Relaxed structures from a DFT study of interstitial H next to interstitial H in InP (F-43m)

They can include metastable forms, forms that only their symmetry keeps from distorting, and reference structures, such as a clean host or a free molecule. Many lattices were held, and may come from another functional. Learned potentials proposed many of the starting structures, and made any amorphous part.

A supercell with the defect (2 H, 108 In and 108 P atoms), relaxed in r2SCAN:
218
Lattice="0 0 17.7201 0 17.7203 0 -17.7203 0 0" pbc="T T T"
In -11.818 0.013 0.013
In -5.902 0 0
In 0.001 -0.001 -0.002
In -14.768 2.957 0.002
In -8.858 2.957 0.001
In -2.954 2.953 0.001
In -11.813 5.904 0.002
In -5.907 5.907 0.001
In -0.002 5.903 0.001
In -14.762 8.847 0.013
In -8.862 8.862 -0.002
In -2.958 8.86 0
In -11.815 11.816 0.008
In -0.011 11.818 0.011
In -14.766 14.765 0.009
In -8.85 14.763 0.011
P -16.245 1.477 1.477
P -10.333 1.482 1.483
P -4.43 1.477 1.478
P -13.29 4.43 1.48
P -7.382 4.431 1.478
P -1.479 4.429 1.478
P -16.247 7.377 1.482
P -10.336 7.383 1.477
P -4.431 7.383 1.477
P -13.29 10.334 1.481
P -7.383 10.336 1.476
P -1.482 10.334 1.481
P -16.248 13.29 1.482
P -10.333 13.29 1.482
P -4.43 13.29 1.475
P -13.29 16.247 1.482
P -7.378 16.246 1.481
P -1.477 16.244 1.476
In -14.768 0.002 2.956
In -8.858 0.001 2.957
In -2.954 0.001 2.953
In -11.813 2.955 2.955
In -5.906 2.953 2.954
In -0.003 2.954 2.954
In -14.768 5.905 2.955
In -8.858 5.906 2.954
In -2.955 5.906 2.954
In -11.813 8.858 2.956
In -5.907 8.859 2.953
In -0.002 8.859 2.957
In -14.769 11.812 2.955
In -8.857 11.813 2.956
In -2.956 11.813 2.954
In -11.812 14.768 2.955
In -5.904 14.767 2.954
In -0.003 14.768 2.957
P -13.29 1.479 4.43
P -7.382 1.477 4.431
P -1.478 1.477 4.43
P -16.245 4.43 4.43
P -10.335 4.43 4.43
P -4.43 4.43 4.43
P -13.29 7.381 4.43
P -7.382 7.383 4.429
P -1.478 7.382 4.431
P -16.245 10.336 4.43
P -10.335 10.336 4.429
P -4.43 10.336 4.43
P -13.29 13.29 4.43
P -7.379 13.29 4.43
P -1.481 13.29 4.43
P -16.245 16.245 4.43
P -10.335 16.244 4.431
P -4.43 16.244 4.43
In -11.813 0.002 5.904
In -5.906 0.001 5.907
In -0.002 0.001 5.904
In -14.768 2.955 5.905
In -8.858 2.954 5.907
In -2.954 2.953 5.907
In -11.813 5.905 5.905
In -5.906 5.906 5.906
In -0.002 5.906 5.906
In -14.768 8.858 5.903
In -8.859 8.86 5.903
In -2.954 8.858 5.907
In -11.813 11.812 5.904
In -5.904 11.813 5.906
In -0.003 11.813 5.903
In -14.768 14.768 5.905
In -8.857 14.767 5.903
In -2.956 14.767 5.907
P -16.247 1.482 7.378
P -10.336 1.477 7.383
P -4.431 1.477 7.383
P -13.29 4.43 7.381
P -7.382 4.429 7.383
P -1.478 4.431 7.383
P -16.244 7.383 7.383
P -10.333 7.378 7.378
P -4.43 7.383 7.383
P -13.29 10.334 7.378
P -7.378 10.334 7.379
P -1.477 10.336 7.384
P -16.247 13.29 7.378
P -10.333 13.29 7.377
P -4.43 13.29 7.385
P -13.29 16.247 7.378
P -7.383 16.244 7.384
P -1.482 16.246 7.38
In -14.762 0.013 8.848
In -11.818 8.847 8.847
In -8.851 11.818 8.849
In -0.01 14.763 8.85
In -8.862 -0.001 8.861
In -2.958 0 8.86
In -11.813 2.957 8.858
In -5.907 2.953 8.859
In -0.002 2.957 8.859
In -14.768 5.904 8.858
In -8.859 5.904 8.859
In -2.954 5.907 8.859
In -5.903 8.86 8.86
In 0.002 8.861 8.861
In -14.765 11.816 8.851
In -2.953 11.814 8.863
In -11.815 14.765 8.851
In -5.907 14.766 8.863
P -13.29 1.482 10.334
P -7.383 1.476 10.336
P -1.482 1.481 10.334
P -16.245 4.431 10.336
P -10.335 4.43 10.336
P -4.43 4.43 10.336
P -13.29 7.378 10.334
P -7.378 7.379 10.334
P -1.477 7.384 10.336
P -16.238 10.337 10.337
P -10.312 10.309 10.31
P -4.431 10.338 10.338
P -13.29 13.29 10.319
P -7.386 13.291 10.338
P -1.474 13.288 10.338
P -10.342 16.244 10.337
P -4.43 16.242 10.338
P -16.268 16.271 10.31
In -11.815 0.009 11.816
In -0.01 0.011 11.818
In -14.768 2.956 11.813
In -8.857 2.957 11.813
In -2.956 2.954 11.813
In -11.812 5.905 11.812
In -5.904 5.906 11.813
In -0.003 5.904 11.813
In -8.85 8.849 11.818
In -14.766 8.851 11.816
In -2.953 8.863 11.814
In -17.713 11.816 11.816
In -11.795 11.77 11.771
In -5.909 11.814 11.814
In -14.784 14.809 11.772
In -8.867 14.764 11.816
In -2.951 14.766 11.814
In -5.907 17.717 11.814
P -16.248 1.483 13.29
P -10.333 1.483 13.29
P -4.43 1.475 13.29
P -13.29 4.43 13.29
P -7.379 4.43 13.29
P -1.481 4.43 13.29
P -16.247 7.377 13.29
P -10.333 7.378 13.29
P -4.43 7.385 13.29
P -13.291 10.32 13.29
P -7.386 10.339 13.291
P -1.475 10.338 13.289
P -16.233 13.29 13.291
H -13.662 13.282 13.303
H -12.917 13.317 13.263
P -10.348 13.291 13.29
P -4.43 13.29 13.29
P -7.386 16.242 13.289
P -1.474 16.242 13.291
P -13.29 16.262 13.291
In -14.766 0.009 14.765
In -8.85 0.011 14.762
In -11.812 2.956 14.768
In -5.904 2.954 14.767
In -0.003 2.957 14.767
In -14.768 5.905 14.768
In -8.857 5.904 14.767
In -2.956 5.906 14.767
In -0.011 8.849 14.762
In -11.815 8.852 14.764
In -5.907 8.863 14.766
In -14.786 11.77 14.811
In -8.868 11.817 14.763
In -2.952 11.814 14.766
In -17.713 14.764 14.764
In -11.795 14.81 14.811
In -5.909 14.766 14.766
In -2.953 17.718 14.766
P -13.29 1.482 16.247
P -7.378 1.481 16.246
P -1.477 1.476 16.244
P -16.246 4.43 16.245
P -10.335 4.431 16.245
P -4.43 4.43 16.244
P -13.29 7.378 16.246
P -7.383 7.384 16.244
P -1.482 7.379 16.246
P -10.342 10.337 16.243
P -4.43 10.338 16.242
P -7.385 13.289 16.242
P -1.475 13.291 16.242
P -16.239 16.244 16.244
P -4.43 16.242 16.242
P -16.269 10.309 16.272
P -13.291 13.29 16.261
P -10.312 16.271 16.271
In -5.907 11.814 17.717
In -2.953 14.766 17.717
